Relaxed structures from a DFT study of these cases:
- pseudomorphic Pt on Pd(100)
- Pt (Fm-3m)

They can include metastable forms and reference structures, such as a clean host or a free molecule. Learned potentials proposed many of the starting structures, and made any amorphous part.

Whole layers (Pd9Pt, net moment 4.2 μB), relaxed in r2SCAN+rVV10 with the first 2 atoms held:
10
Lattice="2.7509 0 0 0 2.7509 0 0 0 37.6" pbc="T T F"
Pd 0 0 2
Pd 1.375 1.375 3.945
Pd 0 0 5.886
Pd 1.375 1.375 7.839
Pd 0 0 9.789
Pd 1.375 1.375 11.739
Pd 0 0 13.688
Pd 1.375 1.375 15.644
Pd 0 0 17.595
Pt 1.375 1.375 19.52

Whole layers (Pd9Pt), relaxed in PBEsol with the first 2 atoms held:
10
Lattice="2.7403 0 0 0 2.7403 0 0 0 37.4549" pbc="T T F"
Pd 0 0 1.992
Pd 1.37 1.37 3.93
Pd 0 0 5.86
Pd 1.37 1.37 7.794
Pd 0 0 9.73
Pd 1.37 1.37 11.669
Pd 0 0 13.607
Pd 1.37 1.37 15.544
Pd 0 0 17.48
Pt 1.37 1.37 19.388

Whole layers (Pd9Pt), relaxed in rev-vdW-DF2 with the first 2 atoms held:
10
Lattice="2.769 0 0 0 2.769 0 0 0 37.8474" pbc="T T F"
Pd 0 0 2.013
Pd 1.385 1.385 3.971
Pd 0 0 5.922
Pd 1.385 1.385 7.878
Pd 0 0 9.834
Pd 1.385 1.385 11.794
Pd 0 0 13.753
Pd 1.385 1.385 15.711
Pd 0 0 17.665
Pt 1.385 1.385 19.597

Whole layers (Pd9Pt, net moment 2.7 μB), relaxed in RPBE with the first 2 atoms held:
10
Lattice="2.8144 0 0 0 2.8144 0 0 0 38.4671" pbc="T T F"
Pd 0 0 2.046
Pd 1.407 1.407 4.036
Pd 0 0 6.018
Pd 1.407 1.407 8.01
Pd 0 0 10.001
Pd 1.407 1.407 11.995
Pd 0 0 13.986
Pd 1.407 1.407 15.98
Pd 0 0 17.968
Pt 1.407 1.407 19.911

Whole layers (Pd9Pt2, net moment 4.4 μB), relaxed in r2SCAN+rVV10 with the first 2 atoms held:
11
Lattice="2.7509 0 0 0 2.7509 0 0 0 37.6" pbc="T T F"
Pd 0 0 2
Pd 1.375 1.375 3.945
Pd 0 0 5.886
Pd 1.375 1.375 7.839
Pd 0 0 9.791
Pd 1.375 1.375 11.739
Pd 0 0 13.685
Pd 1.375 1.375 15.637
Pd 0 0 17.596
Pt 1.375 1.375 19.56
Pt 0 0 21.503

Whole layers (Pd9Pt2), relaxed in PBEsol with the first 2 atoms held:
11
Lattice="2.7403 0 0 0 2.7403 0 0 0 37.4549" pbc="T T F"
Pd 0 0 1.992
Pd 1.37 1.37 3.93
Pd 0 0 5.861
Pd 1.37 1.37 7.796
Pd 0 0 9.731
Pd 1.37 1.37 11.67
Pd 0 0 13.609
Pd 1.37 1.37 15.55
Pd 0 0 17.491
Pt 1.37 1.37 19.439
Pt 0 0 21.37

Whole layers (Pd9Pt2), relaxed in rev-vdW-DF2 with the first 2 atoms held:
11
Lattice="2.769 0 0 0 2.769 0 0 0 37.8474" pbc="T T F"
Pd 0 0 2.013
Pd 1.385 1.385 3.971
Pd 0 0 5.922
Pd 1.385 1.385 7.878
Pd 0 0 9.834
Pd 1.385 1.385 11.792
Pd 0 0 13.752
Pd 1.385 1.385 15.713
Pd 0 0 17.672
Pt 1.385 1.385 19.637
Pt 0 0 21.59

Whole layers (Pd9Pt2, net moment 2.2 μB), relaxed in RPBE with the first 2 atoms held:
11
Lattice="2.8144 0 0 0 2.8144 0 0 0 38.4671" pbc="T T F"
Pd 0 0 2.046
Pd 1.407 1.407 4.036
Pd 0 0 6.019
Pd 1.407 1.407 8.011
Pd 0 0 10.003
Pd 1.407 1.407 11.995
Pd 0 0 13.987
Pd 1.407 1.407 15.982
Pd 0 0 17.975
Pt 1.407 1.407 19.953
Pt 0 0 21.901

Whole layers (Pd9Pt3, net moment 4.4 μB), relaxed in r2SCAN+rVV10 with the first 2 atoms held:
12
Lattice="2.7509 0 0 0 2.7509 0 0 0 37.6" pbc="T T F"
Pd 0 0 2
Pd 1.375 1.375 3.945
Pd 0 0 5.885
Pd 1.376 1.376 7.839
Pd 0 0 9.791
Pd 1.376 1.376 11.74
Pd 0.001 0.001 13.685
Pd 1.376 1.376 15.635
Pd 0.001 0.001 17.591
Pt 1.376 1.376 19.559
Pt 0.001 0.001 21.536
Pt 1.377 1.377 23.479

Whole layers (Pd9Pt3), relaxed in PBEsol with the first 2 atoms held:
12
Lattice="2.7403 0 0 0 2.7403 0 0 0 37.4549" pbc="T T F"
Pd 0 0 1.992
Pd 1.37 1.37 3.93
Pd 0 0 5.861
Pd 1.37 1.37 7.796
Pd 0 0 9.732
Pd 1.37 1.37 11.67
Pd 0 0 13.608
Pd 1.37 1.37 15.55
Pd 0 0 17.493
Pt 1.37 1.37 19.45
Pt 0 0 21.423
Pt 1.37 1.37 23.359

Whole layers (Pd9Pt3), relaxed in rev-vdW-DF2 with the first 2 atoms held:
12
Lattice="2.769 0 0 0 2.769 0 0 0 37.8474" pbc="T T F"
Pd 0 0 2.013
Pd 1.385 1.385 3.971
Pd 0 0 5.922
Pd 1.385 1.385 7.878
Pd 0 0 9.834
Pd 1.385 1.385 11.793
Pd 0 0 13.751
Pd 1.385 1.385 15.713
Pd 0 0 17.675
Pt 1.385 1.385 19.649
Pt 0 0 21.638
Pt 1.385 1.385 23.595

Whole layers (Pd9Pt3, net moment 2.3 μB), relaxed in RPBE with the first 2 atoms held:
12
Lattice="2.8144 0 0 0 2.8144 0 0 0 38.4671" pbc="T T F"
Pd 0 0 2.046
Pd 1.407 1.407 4.036
Pd 0 0 6.019
Pd 1.407 1.407 8.011
Pd 0 0 10.003
Pd 1.407 1.407 11.995
Pd 0 0 13.986
Pd 1.407 1.407 15.98
Pd 0 0 17.978
Pt 1.407 1.407 19.966
Pt 0 0 21.953
Pt 1.407 1.407 23.904

Whole layers (Pd9Pt, net moment 4 μB), relaxed in r2SCAN+rVV10 with the first 2 atoms held:
10
Lattice="2.7509 0 0 0 2.7509 0 0 0 37.6" pbc="T T F"
Pd 0 0 2
Pd 1.375 1.375 3.945
Pd 0 0 5.887
Pd 1.375 1.375 7.839
Pd 0 0 9.789
Pd 1.375 1.375 11.74
Pd 0 0 13.693
Pd 1.375 1.375 15.65
Pt 0 0 17.612
Pd 1.375 1.375 19.549

Whole layers (Pd9Pt), relaxed in PBEsol with the first 2 atoms held:
10
Lattice="2.7403 0 0 0 2.7403 0 0 0 37.4549" pbc="T T F"
Pd 0 0 1.992
Pd 1.37 1.37 3.93
Pd 0 0 5.86
Pd 1.37 1.37 7.795
Pd 0 0 9.732
Pd 1.37 1.37 11.672
Pd 0 0 13.612
Pd 1.37 1.37 15.549
Pt 0 0 17.495
Pd 1.37 1.37 19.415

Whole layers (Pd9Pt), relaxed in rev-vdW-DF2 with the first 2 atoms held:
10
Lattice="2.769 0 0 0 2.769 0 0 0 37.8474" pbc="T T F"
Pd 0 0 2.013
Pd 1.385 1.385 3.971
Pd 0 0 5.922
Pd 1.385 1.385 7.877
Pd 0 0 9.834
Pd 1.385 1.385 11.795
Pd 0 0 13.755
Pd 1.385 1.385 15.71
Pt 0 0 17.675
Pd 1.385 1.385 19.621

Whole layers (Pd9Pt, net moment 2.4 μB), relaxed in RPBE with the first 2 atoms held:
10
Lattice="2.8144 0 0 0 2.8144 0 0 0 38.4671" pbc="T T F"
Pd 0 0 2.046
Pd 1.407 1.407 4.036
Pd 0 0 6.019
Pd 1.407 1.407 8.01
Pd 0 0 10.002
Pd 1.407 1.407 11.996
Pd 0 0 13.989
Pd 1.407 1.407 15.981
Pt 0 0 17.961
Pd 1.407 1.407 19.918
